Relaxed surfaces of Cs2LiTlCl6 (Fm-3m)

Miller indices refer to the conventional cell with roughly a = 10.6 Å. A slab's termination, or an adsorbate's site, needn't be the most stable one. Unless it was free, the lattice is the bulk crystal's, which may come from another functional.

A (111) slab (36 Cl, 12 Cs, 6 Li and 6 Tl atoms), relaxed in r2SCAN+rVV10 with the first 38 atoms held:
60
Lattice="7.304 0 0 0 12.651 0 0 0 34.2712" pbc="T T F"
Cs 0 0 12.663
Cl 1.817 3.168 12.67
Cl 5.487 3.168 12.67
Cl 0 6.315 12.67
Cs 3.652 6.325 12.663
Cl 1.835 9.493 12.67
Cl 5.469 9.493 12.67
Cl 3.652 12.641 12.67
Li 0 4.217 14.154
Li 3.652 10.542 14.154
Cl 0 2.119 15.637
Cs 3.652 2.108 15.645
Cl 1.817 5.266 15.637
Cl 5.487 5.266 15.637
Cs 0 8.434 15.645
Cl 3.652 8.444 15.637
Cl 1.835 11.592 15.637
Cl 5.469 11.592 15.637
Tl 0 0 17.136
Tl 3.652 6.325 17.136
Cl 1.835 1.059 18.634
Cl 5.469 1.059 18.634
Cs 0 4.217 18.627
Cl 3.652 4.207 18.634
Cl 1.817 7.385 18.634
Cl 5.487 7.385 18.634
Cl 0 10.532 18.634
Cs 3.652 10.542 18.627
Li 3.652 2.108 20.117
Li 0 8.434 20.117
Cs 0 0 21.608
Cl 3.652 0.01 21.601
Cl 1.835 3.158 21.601
Cl 5.469 3.158 21.601
Cl 0 6.336 21.601
Cs 3.652 6.325 21.608
Cl 1.817 9.483 21.601
Cl 5.487 9.483 21.601
Li 0 0 9.007
Cl 1.884 1.045 9.53
Cl 5.42 1.045 9.53
Cl 0 10.493 9.462
Cl 3.652 4.181 9.716
Cl 1.855 7.384 9.712
Cl 5.45 7.384 9.712
Cs 0 4.331 9.779
Cs 3.652 10.418 9.805
Tl 0 8.383 11.102
Tl 3.652 2.144 11.163
Tl 3.652 10.507 23.108
Tl 0 4.268 23.169
Cs 3.652 2.233 24.466
Cs 0 8.32 24.492
Cl 1.855 5.267 24.559
Cl 5.45 5.267 24.559
Cl 3.652 8.47 24.555
Cl 1.884 11.606 24.741
Cl 5.42 11.606 24.741
Cl 0 2.158 24.809
Li 0 0 25.264

A (110) slab (18 Cl, 6 Cs, 3 Li and 3 Tl atoms), relaxed in r2SCAN+rVV10:
30
Lattice="7.304 0 0 0 10.3295 0 0 0 27.3537" pbc="T T F"
Cl 1.755 0 8.258
Cl 5.549 0 8.258
Tl 3.652 0 9.853
Cl 3.652 2.771 9.967
Cl 3.652 7.558 9.967
Cs 0 2.416 10.068
Cs 0 7.914 10.068
Li 3.652 5.165 10.395
Cl 1.768 5.165 11.806
Cl 5.536 5.165 11.806
Cl 1.885 0 11.853
Cl 5.419 0 11.853
Li 0 0 13.677
Cs 3.652 2.532 13.677
Cl 0 2.574 13.677
Tl 0 5.165 13.677
Cl 0 7.756 13.677
Cs 3.652 7.797 13.677
Cl 1.885 0 15.501
Cl 5.419 0 15.501
Cl 1.768 5.165 15.547
Cl 5.536 5.165 15.547
Li 3.652 5.165 16.959
Cs 0 2.416 17.286
Cs 0 7.914 17.286
Cl 3.652 2.771 17.386
Cl 3.652 7.558 17.386
Tl 3.652 0 17.5
Cl 1.755 0 19.096
Cl 5.549 0 19.096

A (211) slab (30 Cl, 10 Cs, 5 Li and 5 Tl atoms), relaxed in r2SCAN+rVV10 with the first 14 atoms held:
50
Lattice="7.304 0 0 0 17.8912 0 0 0 26.9327" pbc="T T F"
Cl 1.817 7.447 12.407
Cl 5.487 7.447 12.407
Cl 1.835 16.407 12.417
Cl 5.469 16.407 12.417
Li 3.652 0 13.466
Cl 0 4.48 13.456
Cs 3.652 4.473 13.466
Tl 3.652 8.946 13.466
Cl 0 13.411 13.477
Cs 3.652 13.418 13.466
Cl 1.835 1.484 14.515
Cl 5.469 1.484 14.515
Cl 1.817 10.444 14.526
Cl 5.487 10.444 14.526
Cl 1.825 1.575 8.143
Cl 5.479 1.575 8.143
Cl 0 7.824 9.099
Tl 3.652 2.781 9.275
Cs 3.652 7.402 9.28
Cl 0 16.362 9.335
Cs 3.652 16.5 9.315
Li 3.652 12.221 9.991
Cl 1.772 13.355 10.139
Cl 5.532 13.355 10.139
Cl 1.934 4.52 10.193
Cl 5.371 4.52 10.193
Li 0 5.974 10.351
Cl 3.652 10.302 11.123
Cs 0 1.51 11.289
Cs 0 10.389 11.426
Tl 0 14.907 11.385
Cl 3.652 1.48 11.488
Cl 3.652 16.411 15.445
Tl 0 2.985 15.548
Cs 0 7.503 15.507
Cs 0 16.382 15.644
Cl 3.652 7.589 15.81
Li 0 11.918 16.582
Cl 1.934 13.371 16.74
Cl 5.371 13.371 16.74
Cl 1.772 4.537 16.794
Cl 5.532 4.537 16.794
Li 3.652 5.67 16.941
Cs 3.652 1.391 17.618
Cl 0 1.529 17.597
Cs 3.652 10.489 17.653
Tl 3.652 15.11 17.657
Cl 0 10.068 17.834
Cl 1.825 16.316 18.789
Cl 5.479 16.316 18.789

A (111) slab (48 Cl, 16 Cs, 8 Li and 8 Tl atoms), relaxed in r2SCAN+rVV10 with the first 22 atoms held:
80
Lattice="7.304 0 0 0 12.651 0 0 0 40.2349" pbc="T T F"
Tl 0 0 17.136
Tl 3.652 6.325 17.136
Cl 1.835 1.059 18.634
Cl 5.469 1.059 18.634
Cs 0 4.217 18.627
Cl 3.652 4.207 18.634
Cl 1.817 7.385 18.634
Cl 5.487 7.385 18.634
Cl 0 10.532 18.634
Cs 3.652 10.542 18.627
Li 3.652 2.108 20.117
Li 0 8.434 20.117
Cs 0 0 21.608
Cl 3.652 0.01 21.601
Cl 1.835 3.158 21.601
Cl 5.469 3.158 21.601
Cl 0 6.336 21.601
Cs 3.652 6.325 21.608
Cl 1.817 9.483 21.601
Cl 5.487 9.483 21.601
Tl 0 4.217 23.099
Tl 3.652 10.542 23.099
Li 0 0.005 9.044
Cl 0 10.477 9.427
Cl 1.877 1.107 9.464
Cl 5.427 1.107 9.464
Cl 3.652 4.244 9.743
Cl 1.859 7.355 9.735
Cl 5.445 7.355 9.735
Cs 3.652 10.443 9.74
Cs 0 4.302 9.817
Tl 3.652 2.188 11.13
Tl 0 8.364 11.09
Cl 3.652 0.034 12.515
Cl 1.79 9.556 12.619
Cl 5.514 9.556 12.619
Cs 0 0.008 12.726
Cl 1.783 3.128 12.692
Cl 5.521 3.128 12.692
Cs 3.652 6.336 12.666
Cl 0 6.318 12.762
Li 0 4.255 14.13
Li 3.652 10.459 14.13
Cs 3.652 2.114 15.642
Cs 0 8.443 15.631
Cl 3.652 8.451 15.624
Cl 1.844 11.606 15.618
Cl 5.461 11.606 15.618
Cl 0 2.12 15.656
Cl 1.821 5.261 15.654
Cl 5.483 5.261 15.654
Cl 0 2.091 24.611
Cs 3.652 2.1 24.604
Cl 1.831 5.282 24.581
Cl 5.473 5.282 24.581
Cs 0 8.429 24.593
Cl 3.652 8.423 24.579
Cl 1.808 11.588 24.617
Cl 5.496 11.588 24.617
Li 0 0.083 26.104
Li 3.652 6.288 26.105
Cl 3.652 4.225 27.473
Cl 1.869 7.414 27.542
Cl 5.435 7.414 27.542
Cs 3.652 10.534 27.509
Cl 1.862 0.987 27.616
Cl 5.442 0.987 27.616
Cs 0 4.206 27.569
Cl 0 10.508 27.72
Tl 3.652 2.179 29.145
Tl 0 8.355 29.105
Cs 3.652 6.24 30.418
Cs 0 0.099 30.495
Cl 1.793 3.188 30.499
Cl 5.511 3.188 30.499
Cl 0 6.299 30.491
Cl 3.652 0.065 30.808
Cl 1.775 9.435 30.771
Cl 5.529 9.435 30.771
Li 3.652 10.538 31.191
